Relaxed point defects in Ga2SSe (R3m)

Each is one defect in a periodic cell, named by the atoms that it adds and removes. Nearby atoms may have rearranged, and its site needn't be the most stable one. Unless it was free, the lattice is the bulk crystal's, which may come from another functional.

One interstitial Se atom (Ga24S12Se13, charge +4), relaxed in r2SCAN+rVV10:
49
Lattice="-7.3375 2.1182 -7.8849 -1.8344 -7.4136 -7.8849 -9.1719 1.0591 7.8849" pbc="T T T"
Ga -9.121 -5.257 -13.357
S -11.026 -4.221 -12.391
S -7.317 -4.222 -12.35
Se -5.692 -3.284 -9.564
Se -12.832 -3.177 -9.107
Se -9.178 -3.186 -9.125
Se -3.644 -6.436 -9.016
Se -7.351 0.001 -8.979
Ga -14.643 -4.245 -7.925
Ga -11.012 -4.191 -7.904
Ga -7.343 -4.235 -7.943
Ga -9.22 -1.119 -7.872
Ga -18.24 -4.2 -7.847
Ga -14.669 -4.232 -5.475
Ga -11.04 -4.22 -5.499
Ga -7.369 -4.243 -5.498
Ga -9.225 -1.128 -5.468
Ga -12.831 -1.048 -5.472
Ga -3.695 -4.108 -4.825
Ga -5.424 -1.122 -4.777
S -7.387 -6.331 -4.461
S -12.853 -3.178 -4.455
S -7.355 -0.007 -4.49
S -9.187 -3.233 -4.448
S -14.678 -0.005 -4.438
S -10.996 0.008 -4.415
S -5.671 -3.27 -4.069
S -1.718 -3.245 -4.092
S -3.685 0.158 -4.068
Se -10.797 -2.255 -1.691
Se -12.852 1.288 -1.705
Se -9.049 1.126 -1.264
Se -9.138 -5.281 -1.2
Se -7.315 -2.124 -1.225
Se -3.65 -2.115 -1.21
Se -5.513 1.055 -1.222
Ga -11.045 -0.026 -1.022
Ga -12.835 -3.062 -0.846
Ga -14.514 -0.085 -0.744
Ga -9.143 -3.153 -0.032
Ga -5.486 -3.178 -0.015
Ga -7.306 -0.042 -0.015
Ga -3.734 -0.02 0.007
Se -12.845 -1.044 1.135
Ga -9.156 -3.164 2.415
Ga -7.336 -0.039 2.389
Ga -3.747 -0.009 2.411
Ga -11.155 -0.063 3.003
S -9.217 1.031 3.369

One interstitial Se atom (Ga24S12Se13, charge -2), relaxed in r2SCAN+rVV10:
49
Lattice="-7.3375 2.1182 -7.8849 -1.8344 -7.4136 -7.8849 -9.1719 1.0591 7.8849" pbc="T T T"
Ga -9.266 -5.322 -13.244
S -7.383 -4.228 -12.283
S -11.041 -4.272 -12.201
Se -5.53 -3.576 -9.466
Se -7.45 -0.004 -9.253
Se -3.654 -6.473 -9.03
Se -9.15 -3.264 -8.97
Se -12.898 -3.304 -8.902
Ga -11.017 -4.299 -7.789
Ga -7.237 -4.307 -7.821
Ga -3.809 -4.33 -7.823
Ga -12.865 -1.158 -7.814
Ga -9.101 -1.12 -7.831
Ga -7.316 1.977 -7.773
Ga -14.835 -4.412 -7.643
S -5.491 -1.93 -6.593
Ga -5.451 0.185 -5.881
Ga -10.935 -4.253 -5.375
Ga -7.201 -4.282 -5.352
Ga -3.832 -4.255 -5.353
Ga -12.792 -1.072 -5.391
Ga -9.025 -1.054 -5.395
Ga -14.536 -4.156 -5.255
S -7.383 -6.482 -4.386
S -9.098 -3.202 -4.406
S -1.898 -3.174 -4.441
S -14.685 -0.059 -4.359
S -10.95 -0.036 -4.411
S -12.67 -3.109 -4.275
S -7.362 0.061 -4.268
S -3.599 0.12 -4.23
Se -5.528 -3.448 -3.909
Se -12.738 1.099 -1.342
Se -9.189 -5.355 -1.06
Se -7.37 -2.208 -1.127
Se -3.675 -2.226 -1.099
Se -5.539 0.934 -1.12
Se -9.194 0.99 -1.1
Se -11.079 -2.166 -1.05
Ga -14.668 -0.228 -0.807
Ga -9.208 -3.221 0.091
Ga -7.369 -0.093 0.07
Ga -3.657 -0.073 0.054
Ga -11.09 -0.01 0.084
Ga -9.219 -3.184 2.503
Ga -7.359 -0.067 2.486
Ga -3.655 -0.025 2.494
Ga -11.101 0.063 2.522
S -9.16 1.029 3.515

One interstitial Se atom (Ga24S12Se13, charge -4), loosely relaxed in r2SCAN+rVV10:
49
Lattice="-7.3375 2.1182 -7.8849 -1.8344 -7.4136 -7.8849 -9.1719 1.0591 7.8849" pbc="T T T"
Ga -9.142 -5.325 -13.31
S -7.296 -4.23 -12.323
S -10.923 -4.325 -12.24
Se -9.462 -2.899 -9.508
Se -7.337 -6.188 -9.184
Se -12.842 -3.082 -9.083
Se -7.264 0.044 -9.027
Se -3.65 -6.253 -8.916
Ga -7.349 -3.722 -8.137
Ga -14.637 -4.112 -7.878
Ga -10.866 -4.074 -7.941
Ga -9.161 -1.06 -7.94
Ga -18.321 -4.192 -7.832
Ga -5.472 -1.163 -7.85
S -5.833 -4.753 -6.384
Ga -8.136 -4.83 -5.945
Ga -14.599 -4.154 -5.476
Ga -10.883 -4.157 -5.502
Ga -9.095 -1.168 -5.507
Ga -12.728 -1.052 -5.454
Ga -5.411 -1.196 -5.404
Ga -3.706 -4.204 -5.299
S -7.285 -0.04 -4.496
S -3.58 0.106 -4.513
S -12.779 -3.154 -4.433
S -9.123 -3.155 -4.366
S -1.612 -3.104 -4.357
S -14.597 -0.096 -4.432
S -10.89 -0.094 -4.39
S -7.374 -6.636 -4.073
Se -5.091 -2.902 -3.841
Se -14.38 -1.939 -1.507
Se -9.173 -5.233 -1.176
Se -10.876 -2.032 -1.227
Se -7.248 -2.027 -1.132
Se -12.783 1.131 -1.055
Se -9.097 1.137 -1.103
Se -3.584 -1.842 -1.022
Ga -9.098 -3.092 0.004
Ga -5.377 -3.065 -0.001
Ga -10.927 0.028 0.04
Ga -12.806 -2.986 0.101
Ga -7.188 0.191 0.082
Ga -3.779 0.387 0.235
Ga -9.102 -3.158 2.426
Ga -10.926 -0.001 2.451
Ga -7.235 -0.012 2.499
Ga -3.738 -0.005 2.606
S -9.117 1.122 3.41

One interstitial Se atom (Ga24S12Se13, charge -1, atomic moments summing to 0.6 μB), relaxed in r2SCAN+rVV10:
49
Lattice="-7.3375 2.1182 -7.8849 -1.8344 -7.4136 -7.8849 -9.1719 1.0591 7.8849" pbc="T T T"
Ga -9.224 -5.339 -13.257
S -7.377 -4.232 -12.275
S -11.022 -4.298 -12.242
Se -5.519 -3.539 -9.448
Se -7.455 0.011 -9.253
Se -3.643 -6.45 -8.979
Se -12.846 -3.264 -8.951
Se -9.136 -3.252 -8.985
Ga -14.711 -4.331 -7.774
Ga -10.986 -4.302 -7.804
Ga -7.236 -4.287 -7.816
Ga -3.803 -4.292 -7.8
Ga -12.856 -1.115 -7.836
Ga -9.104 -1.115 -7.834
Ga -7.31 1.997 -7.802
S -5.436 -1.89 -6.637
Ga -10.961 -4.274 -5.397
Ga -12.818 -1.075 -5.415
Ga -9.077 -1.089 -5.391
Ga -5.484 -0.083 -5.43
Ga -7.232 -4.277 -5.342
Ga -3.83 -4.256 -5.338
Ga -14.646 -4.219 -5.338
S -7.38 -6.465 -4.38
S -12.772 -3.16 -4.383
S -9.144 -3.217 -4.391
S -1.889 -3.182 -4.434
S -14.688 -0.055 -4.367
S -10.974 -0.067 -4.398
S -7.441 0.061 -4.173
S -3.545 0.12 -4.144
Se -5.54 -3.418 -3.921
Se -12.714 1.121 -1.373
Se -9.178 -5.349 -1.091
Se -11.082 -2.163 -1.06
Se -7.372 -2.195 -1.145
Se -3.66 -2.205 -1.116
Se -9.187 0.991 -1.106
Se -5.522 0.953 -1.112
Ga -14.654 -0.169 -0.85
Ga -9.204 -3.212 0.076
Ga -7.359 -0.085 0.065
Ga -3.664 -0.076 0.069
Ga -11.085 -0.007 0.07
Ga -9.215 -3.179 2.49
Ga -7.354 -0.06 2.481
Ga -3.674 -0.052 2.501
Ga -11.08 0.034 2.512
S -9.168 1.023 3.512

One interstitial Se atom (Ga24S12Se13, charge -3, atomic moments summing to 0.5 μB), loosely relaxed in r2SCAN+rVV10:
49
Lattice="-7.3375 2.1182 -7.8849 -1.8344 -7.4136 -7.8849 -9.1719 1.0591 7.8849" pbc="T T T"
Ga -9.209 -5.318 -13.276
S -7.333 -4.228 -12.322
S -10.993 -4.323 -12.177
Se -9.181 -3.054 -9.198
Se -12.731 -3.122 -9.055
Se -3.624 -6.111 -8.859
Se -7.223 0.069 -8.95
Ga -7.077 -4.137 -8.719
Ga -14.579 -4.139 -7.873
Ga -12.716 -1.001 -7.872
Ga -10.823 -4.224 -7.792
Ga -9.026 -1.037 -7.79
S -6.4 -4.026 -6.627
Ga -8.355 -4.848 -5.91
Ga -14.628 -4.173 -5.46
Ga -11.017 -4.182 -5.388
Ga -5.372 -1.188 -5.379
Ga -9.116 -1.131 -5.376
Ga -12.768 -1.04 -5.448
Ga -3.564 -4.176 -5.267
S -3.56 0.098 -4.467
S -12.864 -3.116 -4.379
S -14.615 -0.054 -4.431
S -10.952 0.018 -4.43
S -7.289 -0.019 -4.429
S -9.244 -3.157 -4.299
S -1.605 -3.098 -4.319
S -7.405 -6.468 -4.233
Se -5.156 -3.018 -3.908
Se -14.404 -1.847 -1.696
Se -5.43 0.938 -1.404
Se -7.229 -2.088 -1.151
Se -10.852 -2.038 -1.233
Se -9.066 1.119 -1.153
Se -9.131 -5.253 -1.15
Se -12.735 1.145 -1.129
Se -3.491 -1.984 -1.016
Ga -9.092 -3.112 0.006
Ga -10.922 0.019 0.024
Ga -10.981 -6.26 0.087
Ga -14.497 -0.113 0.069
Ga -7.23 0.126 0.067
Ga -3.632 0.199 0.122
Ga -12.825 -2.716 0.19
Ga -9.116 -3.154 2.43
Ga -10.962 -0.014 2.434
Ga -7.31 -0.037 2.48
Ga -3.734 0.103 2.542
S -9.149 1.081 3.474

One interstitial S atom (Ga24S13Se12, charge +2), loosely relaxed in r2SCAN+rVV10:
49
Lattice="-7.3375 2.1182 -7.8849 -1.8344 -7.4136 -7.8849 -9.1719 1.0591 7.8849" pbc="T T T"
Ga -9.123 -5.244 -13.432
S -7.347 -4.253 -12.354
S -11 -4.184 -12.428
Se -5.742 -3.286 -9.713
Se -3.667 -6.353 -9.08
Se -12.81 -3.174 -9.071
Se -9.185 -3.183 -9.097
Se -7.343 -0.004 -8.984
Ga -7.287 -4.203 -7.955
Ga -10.991 -4.275 -7.897
Ga -14.673 -4.208 -7.929
Ga -9.237 -1.098 -7.888
S -4.251 -2.64 -6.749
Ga -10.999 -4.281 -5.472
Ga -14.682 -4.215 -5.506
Ga -7.316 -4.219 -5.454
Ga -9.239 -1.104 -5.481
Ga -12.812 -1.031 -5.48
Ga -3.744 -4.042 -4.879
Ga -5.408 -1.231 -4.901
S -7.308 -0.025 -4.594
S -7.344 -6.342 -4.451
S -12.837 -3.178 -4.485
S -14.674 0.015 -4.483
S -9.178 -3.196 -4.449
S -10.99 0.026 -4.409
S -3.583 0.016 -4.427
S -1.73 -3.118 -4.316
S -5.701 -3.275 -3.913
Se -10.837 -2.033 -1.412
Se -9.134 -5.283 -1.293
Se -12.685 1.112 -1.316
Se -9.108 1.094 -1.306
Se -7.327 -2.092 -1.168
Se -3.645 -2.087 -1.242
Se -5.504 1.059 -1.216
Ga -12.906 -2.965 -0.779
Ga -14.547 -0.172 -0.708
Ga -10.89 0.011 -0.055
Ga -10.928 -6.272 -0.048
Ga -9.165 -3.193 -0.041
Ga -5.471 -3.153 -0.021
Ga -7.353 0.043 -0.01
Ga -3.697 0.01 -0.013
Ga -9.167 -3.189 2.398
Ga -10.925 -0.003 2.389
Ga -7.364 0.039 2.414
Ga -3.711 -0.001 2.4
S -9.16 1.067 3.517

One interstitial S atom (Ga24S13Se12, charge +4), relaxed in r2SCAN+rVV10:
49
Lattice="-7.3375 2.1182 -7.8849 -1.8344 -7.4136 -7.8849 -9.1719 1.0591 7.8849" pbc="T T T"
Ga -9.111 -5.249 -13.35
S -11.031 -4.222 -12.403
S -7.307 -4.213 -12.337
Se -5.653 -3.272 -9.476
Se -12.829 -3.165 -9.133
Se -9.182 -3.194 -9.143
Se -3.642 -6.425 -8.991
Se -7.312 -0.019 -8.935
Ga -14.634 -4.236 -7.944
Ga -11.02 -4.186 -7.915
Ga -7.366 -4.247 -7.944
Ga -9.216 -1.128 -7.879
Ga -18.232 -4.203 -7.842
Ga -7.419 -4.262 -5.508
Ga -14.666 -4.212 -5.492
Ga -11.046 -4.207 -5.507
Ga -9.243 -1.133 -5.47
Ga -12.831 -1.045 -5.482
Ga -3.673 -4.117 -4.852
Ga -5.441 -1.087 -4.775
S -7.398 -6.338 -4.454
S -12.855 -3.171 -4.456
S -7.375 0.001 -4.483
S -9.2 -3.229 -4.427
S -14.675 -0.009 -4.433
S -11.001 0.008 -4.414
S -5.653 -3.256 -4.166
S -1.716 -3.233 -4.148
S -3.683 0.158 -4.103
Se -10.807 -2.237 -1.659
Se -12.842 1.27 -1.685
Se -7.306 -2.126 -1.257
Se -9.14 -5.289 -1.216
Se -3.637 -2.113 -1.222
Se -9.102 1.09 -1.205
Se -5.519 1.052 -1.234
Ga -11.101 -0.054 -0.851
Ga -12.805 -3.056 -0.749
Ga -14.459 -0.083 -0.631
Ga -9.125 -3.16 -0.054
Ga -5.483 -3.173 -0.032
Ga -7.305 -0.056 -0.024
Ga -3.74 -0.024 0
S -12.771 -0.988 1.111
Ga -9.13 -3.17 2.394
Ga -7.34 -0.053 2.382
Ga -3.763 -0.018 2.407
Ga -11.196 -0.075 2.899
S -9.253 1.016 3.306

One interstitial S atom (Ga24S13Se12, charge -2), relaxed in r2SCAN+rVV10:
49
Lattice="-7.3375 2.1182 -7.8849 -1.8344 -7.4136 -7.8849 -9.1719 1.0591 7.8849" pbc="T T T"
Ga -9.265 -5.314 -13.238
S -7.381 -4.218 -12.281
S -11.046 -4.274 -12.197
Se -5.529 -3.571 -9.452
Se -7.439 -0.01 -9.234
Se -3.654 -6.474 -9.035
Se -9.145 -3.261 -8.973
Se -12.903 -3.298 -8.909
Ga -11.017 -4.291 -7.801
Ga -7.24 -4.315 -7.816
Ga -3.81 -4.337 -7.812
Ga -12.869 -1.156 -7.822
Ga -9.108 -1.118 -7.832
Ga -7.325 1.985 -7.767
Ga -14.851 -4.408 -7.636
S -5.467 -1.931 -6.567
Ga -5.444 0.189 -5.87
Ga -10.921 -4.251 -5.385
Ga -12.794 -1.068 -5.399
Ga -9.021 -1.051 -5.397
Ga -7.169 -4.281 -5.349
Ga -3.875 -4.259 -5.342
Ga -14.525 -4.143 -5.251
S -7.38 -6.481 -4.393
S -9.073 -3.202 -4.414
S -1.931 -3.169 -4.445
S -14.689 -0.056 -4.361
S -10.95 -0.037 -4.413
S -12.654 -3.101 -4.277
S -7.361 0.067 -4.264
S -3.597 0.139 -4.214
S -5.536 -3.557 -3.997
Se -12.743 1.098 -1.33
Se -9.201 -5.345 -1.053
Se -7.368 -2.209 -1.143
Se -3.679 -2.229 -1.109
Se -5.537 0.931 -1.121
Se -9.195 0.989 -1.096
Se -11.081 -2.169 -1.038
Ga -14.662 -0.234 -0.78
Ga -3.656 -0.08 0.047
Ga -9.202 -3.209 0.094
Ga -7.366 -0.099 0.064
Ga -11.092 -0.009 0.089
Ga -9.233 -3.173 2.507
Ga -7.355 -0.067 2.479
Ga -3.655 -0.029 2.49
Ga -11.113 0.073 2.526
S -9.156 1.03 3.507

One interstitial S atom (Ga24S13Se12, charge -4), loosely relaxed in r2SCAN+rVV10:
49
Lattice="-7.3375 2.1182 -7.8849 -1.8344 -7.4136 -7.8849 -9.1719 1.0591 7.8849" pbc="T T T"
Ga -9.287 -5.307 -13.27
S -7.38 -4.271 -12.325
S -11.047 -4.323 -12.084
Se -9.289 -3.096 -9.065
Se -12.836 -3.187 -9.032
Se -7.264 0.165 -8.889
Se -3.76 -5.96 -8.815
Ga -7.14 -4.181 -8.713
Ga -12.72 -1.039 -7.889
Ga -1.979 -7.293 -7.792
Ga -14.683 -4.244 -7.845
Ga -10.957 -4.24 -7.755
Ga -9.016 -0.987 -7.81
Ga -4.997 -1.805 -7.742
S -6.309 -4.243 -6.647
Ga -8.358 -4.832 -5.905
Ga -12.762 -1.067 -5.469
Ga -14.663 -4.224 -5.434
Ga -11.055 -4.192 -5.355
Ga -5.458 -1.275 -5.396
Ga -9.149 -1.099 -5.399
Ga -3.564 -4.186 -5.091
S -14.595 -0.015 -4.525
S -12.903 -3.129 -4.353
S -10.985 0.012 -4.41
S -7.322 -0.026 -4.406
S -3.606 0.048 -4.445
S -9.268 -3.133 -4.31
S -7.443 -6.476 -4.182
S -1.578 -3.102 -4.18
S -5.116 -2.99 -3.933
Se -14.992 -1.642 -1.976
Se -5.503 0.897 -1.403
Se -10.869 -2.085 -1.166
Se -9.213 -5.278 -1.082
Se -7.264 -2.151 -1.133
Se -12.8 1.022 -1.058
Se -9.109 1.092 -1.115
Se -3.526 -1.972 -1.015
Ga -7.272 0.054 0.044
Ga -9.122 -3.153 0.067
Ga -10.935 -0.017 0.065
Ga -3.702 0.219 0.152
Ga -12.737 -2.75 0.414
Ga -9.151 -3.168 2.489
Ga -10.969 -0.042 2.506
Ga -7.327 0.023 2.455
Ga -3.774 0.113 2.583
S -9.171 1.076 3.514

One interstitial S atom (Ga24S13Se12, charge -1, atomic moments summing to 0.6 μB), relaxed in r2SCAN+rVV10:
49
Lattice="-7.3375 2.1182 -7.8849 -1.8344 -7.4136 -7.8849 -9.1719 1.0591 7.8849" pbc="T T T"
Ga -9.228 -5.33 -13.249
S -7.377 -4.222 -12.275
S -11.028 -4.295 -12.238
Se -5.517 -3.531 -9.434
Se -7.446 0.006 -9.238
Se -3.64 -6.454 -8.978
Se -12.845 -3.254 -8.966
Se -9.132 -3.253 -8.98
Ga -14.703 -4.319 -7.778
Ga -10.99 -4.293 -7.806
Ga -7.235 -4.294 -7.809
Ga -3.8 -4.3 -7.795
Ga -12.856 -1.112 -7.84
Ga -9.111 -1.113 -7.834
Ga -7.306 1.998 -7.794
S -5.432 -1.89 -6.598
Ga -10.948 -4.27 -5.397
Ga -12.822 -1.069 -5.418
Ga -9.068 -1.088 -5.391
Ga -5.485 -0.058 -5.435
Ga -7.193 -4.286 -5.337
Ga -3.876 -4.255 -5.335
Ga -14.639 -4.205 -5.341
S -7.381 -6.474 -4.383
S -12.762 -3.152 -4.385
S -9.112 -3.221 -4.398
S -1.926 -3.181 -4.437
S -14.698 -0.052 -4.367
S -10.971 -0.069 -4.399
S -7.438 0.067 -4.167
S -3.548 0.138 -4.143
S -5.545 -3.529 -4.01
Se -12.721 1.119 -1.36
Se -7.369 -2.2 -1.158
Se -9.178 -5.343 -1.085
Se -11.086 -2.16 -1.056
Se -3.663 -2.207 -1.127
Se -9.19 0.997 -1.102
Se -5.518 0.954 -1.113
Ga -14.653 -0.173 -0.813
Ga -9.203 -3.202 0.076
Ga -7.357 -0.09 0.056
Ga -3.662 -0.082 0.067
Ga -11.085 -0.004 0.076
Ga -9.232 -3.17 2.49
Ga -7.354 -0.064 2.473
Ga -3.674 -0.056 2.5
Ga -11.091 0.039 2.515
S -9.166 1.023 3.505

One interstitial S atom (Ga24S13Se12, charge -3, atomic moments summing to 0.5 μB), relaxed in r2SCAN+rVV10:
49
Lattice="-7.3375 2.1182 -7.8849 -1.8344 -7.4136 -7.8849 -9.1719 1.0591 7.8849" pbc="T T T"
Ga -9.165 -5.249 -15.658
Ga -9.25 -5.353 -13.248
S -7.374 -4.263 -12.292
S -11.04 -4.295 -12.202
Se -9.222 -3.083 -9.186
Se -12.767 -3.136 -9.039
Se -3.644 -6.179 -8.853
Se -7.249 0.015 -8.914
Ga -7.125 -4.14 -8.641
Ga -14.609 -4.16 -7.857
Ga -10.867 -4.254 -7.771
Ga -5.341 -1.174 -7.761
Ga -9.075 -1.077 -7.767
Ga -12.763 -1.023 -7.848
S -6.526 -3.919 -6.54
Ga -8.428 -4.878 -5.873
Ga -14.674 -4.2 -5.44
Ga -11.091 -4.229 -5.363
Ga -9.161 -1.177 -5.351
Ga -12.819 -1.066 -5.421
Ga -3.68 -4.128 -5.265
Ga -5.382 -1.221 -5.332
S -12.918 -3.138 -4.352
S -14.668 -0.097 -4.385
S -7.335 -0.06 -4.401
S -10.993 -0.006 -4.409
S -3.602 0.094 -4.415
S -9.332 -3.194 -4.261
S -1.672 -3.15 -4.336
S -7.451 -6.504 -4.222
S -5.109 -2.967 -3.959
Se -14.392 -1.906 -1.594
Se -5.456 0.94 -1.334
Se -10.886 -2.067 -1.181
Se -9.09 1.101 -1.151
Se -9.167 -5.282 -1.133
Se -7.263 -2.105 -1.142
Se -12.766 1.126 -1.111
Se -3.536 -2.02 -1.01
Ga -9.106 -3.145 0.029
Ga -10.95 0.015 0.052
Ga -7.277 0.103 0.103
Ga -3.652 0.139 0.144
Ga -12.832 -2.807 0.193
Ga -11.042 -0.045 2.449
Ga -9.156 -3.198 2.452
Ga -7.372 -0.08 2.517
Ga -3.775 0.068 2.562
S -9.215 1.036 3.508

Ga in place of one Se atom (Ga25S12Se11, charge +1), relaxed in r2SCAN+rVV10:
48
Lattice="-7.3375 2.1182 -7.8849 -1.8344 -7.4136 -7.8849 -9.1719 1.0591 7.8849" pbc="T T T"
Ga -9.118 -5.23 -13.2
S -11.027 -4.202 -12.29
S -7.33 -4.193 -12.095
Se -9.212 -3.119 -9.15
Se -3.492 -6.335 -9.073
Se -13.032 -3.187 -9.085
Se -5.494 -3.129 -9.146
Se -7.286 0.173 -8.97
Ga -11.074 -4.209 -7.987
Ga -7.36 -4.208 -7.999
Ga -5.513 -1.058 -7.865
Ga -9.196 -1.007 -7.906
Ga -14.913 -4.053 -7.738
Ga -18.062 -3.984 -7.746
Ga -11.033 -4.178 -5.558
Ga -7.339 -4.177 -5.574
Ga -3.705 -4.217 -5.477
Ga -12.842 -1.031 -5.502
Ga -9.174 -1.034 -5.468
Ga -5.515 -1.06 -5.437
Ga -14.722 -4.185 -5.313
S -7.352 -6.365 -4.649
S -9.184 -3.19 -4.491
S -11.01 0.025 -4.453
S -14.672 0.058 -4.466
S -5.545 -3.185 -4.429
S -12.817 -3.139 -4.426
S -1.87 -3.145 -4.45
S -7.346 0.008 -4.414
S -3.669 0 -4.41
Ga -9.131 -6.338 -2.558
Se -3.684 -2.125 -1.265
Se -5.466 1.046 -1.263
Se -9.199 1.083 -1.315
Se -7.461 -2.275 -1.247
Se -10.957 -2.202 -1.189
Se -12.909 1.209 -1.118
Ga -7.368 -0.064 -0.202
Ga -5.533 -3.155 -0.058
Ga -10.974 0.003 -0.065
Ga -3.578 -0.001 -0.09
Ga -12.862 -3.149 -0.025
Ga -9.203 -3.488 0.058
Ga -7.358 -0.055 2.201
Ga -3.58 -0.019 2.343
Ga -11.072 -0.004 2.366
Ga -9.187 -3.204 2.496
S -9.161 1.063 3.283

Ga in place of one Se atom (Ga25S12Se11, charge +3), loosely relaxed in r2SCAN+rVV10:
48
Lattice="-7.3375 2.1182 -7.8849 -1.8344 -7.4136 -7.8849 -9.1719 1.0591 7.8849" pbc="T T T"
Ga -9.113 -5.266 -13.224
S -11.003 -4.236 -12.331
S -7.329 -4.225 -12.159
Se -9.193 -3.155 -9.169
Se -5.492 -3.198 -9.158
Se -13.001 -3.207 -9.11
Se -7.292 0.06 -9.054
Se -3.527 -6.375 -9.019
Ga -7.354 -4.251 -8.009
Ga -11.043 -4.234 -8.017
Ga -3.69 -4.228 -7.892
Ga -9.176 -1.056 -7.929
Ga -5.51 -1.117 -7.905
Ga -18.134 -4.182 -7.816
Ga -14.824 -4.231 -7.831
Ga -11.044 -4.217 -5.584
Ga -7.313 -4.217 -5.572
Ga -3.699 -4.217 -5.457
Ga -12.854 -1.055 -5.505
Ga -5.512 -1.102 -5.471
Ga -9.182 -1.033 -5.47
Ga -14.726 -4.215 -5.353
S -7.403 -6.339 -4.498
S -12.837 -3.181 -4.473
S -9.189 -3.25 -4.487
S -14.675 0.023 -4.453
S -11.021 -0.008 -4.451
S -5.544 -3.203 -4.41
S -1.862 -3.165 -4.404
S -7.338 -0.007 -4.448
S -3.682 -0.007 -4.441
Ga -9.132 -5.388 -2.626
Se -7.419 -2.21 -1.252
Se -5.475 1.023 -1.287
Se -9.191 1.058 -1.309
Se -11.006 -2.157 -1.216
Se -3.678 -2.13 -1.223
Se -12.884 1.093 -1.186
Ga -5.533 -3.189 -0.058
Ga -7.353 -0.011 -0.142
Ga -3.652 -0.011 -0.051
Ga -10.97 0.033 -0.037
Ga -9.216 -3.102 0.106
Ga -7.351 -0.044 2.29
Ga -11.041 -0.016 2.421
Ga -3.635 -0.026 2.412
Ga -9.193 -3.208 2.57
S -9.122 1.091 3.384

Ga in place of one Se atom (Ga25S12Se11, charge -1), loosely relaxed in r2SCAN+rVV10:
48
Lattice="-7.3375 2.1182 -7.8849 -1.8344 -7.4136 -7.8849 -9.1719 1.0591 7.8849" pbc="T T T"
Ga -9.242 -5.315 -13.448
S -11.036 -4.218 -12.29
S -7.405 -4.269 -12.237
Se -3.715 -6.352 -9.148
Se -12.816 -3.15 -9.091
Se -9.171 -3.181 -9.092
Se -5.45 -3.124 -9.12
Se -7.394 -0.011 -9.081
Ga -7.298 -4.217 -7.951
Ga -11.017 -4.247 -7.929
Ga -14.847 -3.776 -7.854
Ga -9.187 -1.048 -7.888
Ga -3.695 -4.262 -5.499
Ga -11.043 -4.239 -5.505
Ga -7.327 -4.231 -5.518
Ga -5.544 -1.053 -5.485
Ga -12.838 -1.042 -5.486
Ga -9.184 -1.043 -5.46
Ga -14.741 -4.183 -5.442
S -7.335 -6.374 -4.524
S -9.19 -3.21 -4.469
S -5.512 -3.176 -4.456
S -1.858 -3.177 -4.498
S -3.689 0.002 -4.477
S -12.837 -3.157 -4.436
S -14.678 0 -4.442
S -11.013 0.003 -4.415
S -7.359 -0.021 -4.415
Ga -9.273 -5.587 -2.177
Se -3.641 -2.113 -1.261
Se -9.191 1.051 -1.256
Se -10.886 -2.294 -1.162
Se -7.337 -2.154 -1.208
Se -5.504 1.044 -1.2
Se -12.949 1.31 -1.136
Ga -10.818 -6.189 -0.15
Ga -11.033 -0.009 -0.101
Ga -7.365 -0.032 -0.058
Ga -8.937 -3.636 0.005
Ga -12.83 -3.212 -0.048
Ga -5.456 -3.136 -0.045
Ga -3.62 -0.017 -0.038
Ga -14.712 0.057 -0.029
Ga -11.076 -0.022 2.335
Ga -9.178 -3.249 2.409
Ga -7.359 -0.033 2.364
Ga -3.613 -0.023 2.384
S -9.223 1.03 3.38

Ga in place of one Se atom (Ga25S12Se11, charge -3), loosely relaxed in r2SCAN+rVV10:
48
Lattice="-7.3375 2.1182 -7.8849 -1.8344 -7.4136 -7.8849 -9.1719 1.0591 7.8849" pbc="T T T"
Ga -9.171 -5.275 -13.536
S -11.013 -4.221 -12.328
S -7.344 -4.246 -12.345
Se -3.705 -6.359 -9.141
Se -9.186 -3.207 -9.077
Se -5.534 -3.186 -9.091
Se -7.369 -0.006 -9.114
Se -12.844 -3.204 -9.021
Ga -15.045 -4.063 -8.045
Ga -11.026 -4.236 -7.869
Ga -7.345 -4.238 -7.898
Ga -9.147 -1.042 -7.931
Ga -14.689 -4.252 -5.595
Ga -3.672 -4.254 -5.516
Ga -7.342 -4.234 -5.469
Ga -12.839 -1.054 -5.468
Ga -9.151 -1.037 -5.51
Ga -5.511 -1.046 -5.515
Ga -11.029 -4.234 -5.444
S -7.313 -6.357 -4.453
S -5.507 -3.176 -4.471
S -1.871 -3.192 -4.457
S -10.98 0.012 -4.461
S -7.334 0.001 -4.468
S -12.836 -3.158 -4.424
S -9.173 -3.162 -4.443
S -14.664 -0.009 -4.417
S -3.703 -0.035 -4.419
Ga -9.136 -5.285 -1.984
Se -11.011 -2.101 -1.183
Se -7.35 -2.113 -1.156
Se -3.681 -2.137 -1.216
Se -12.842 1.039 -1.23
Se -5.532 1.051 -1.17
Se -9.19 1.041 -1.146
Ga -10.638 -6.118 -0.231
Ga -9.193 -3.586 -0.171
Ga -12.835 -3.202 -0.074
Ga -14.694 0.034 -0.074
Ga -5.523 -3.187 -0.017
Ga -11.074 -0.015 -0.007
Ga -7.351 -0.034 0.023
Ga -3.622 0.002 -0.049
Ga -9.177 -3.2 2.279
Ga -11.06 -0.02 2.412
Ga -7.344 -0.026 2.447
Ga -3.624 0.004 2.374
S -9.202 1.035 3.456
